Relaxed crystal structures

Nb3Sb (Pm-3n), relaxed in PBE:
{"group": "Pm-3n", "cell": {"a": 5.295}, "sites": [["Nb", "6c", 0.25, 0, 0.5], ["Sb", "2a", 0, 0, 0]]}

VRe3 (Ama2), no spin, relaxed in PBE:
{"group": "Ama2", "cell": {"a": 4.993, "b": 6.867, "c": 6.866}, "sites": [["V", "4b", 0.25, 0.1237, 0], ["Re", "4a", 0, 0, 0.3689], ["Re", "4b", 0.25, 0.2512, 0.6245], ["Re", "4b", 0.25, 0.3745, 0.2522]]}

W3Os (Pm-3n), relaxed in PBE:
{"group": "Pm-3n", "cell": {"a": 5.019}, "sites": [["W", "6c", 0.25, 0, 0.5], ["Os", "2a", 0, 0, 0]]}

W (Pm-3n), no spin, relaxed in PBE:
{"group": "Pm-3n", "cell": {"a": 5.08}, "sites": [["W", "6c", 0.25, 0, 0.5], ["W", "2a", 0, 0, 0]]}
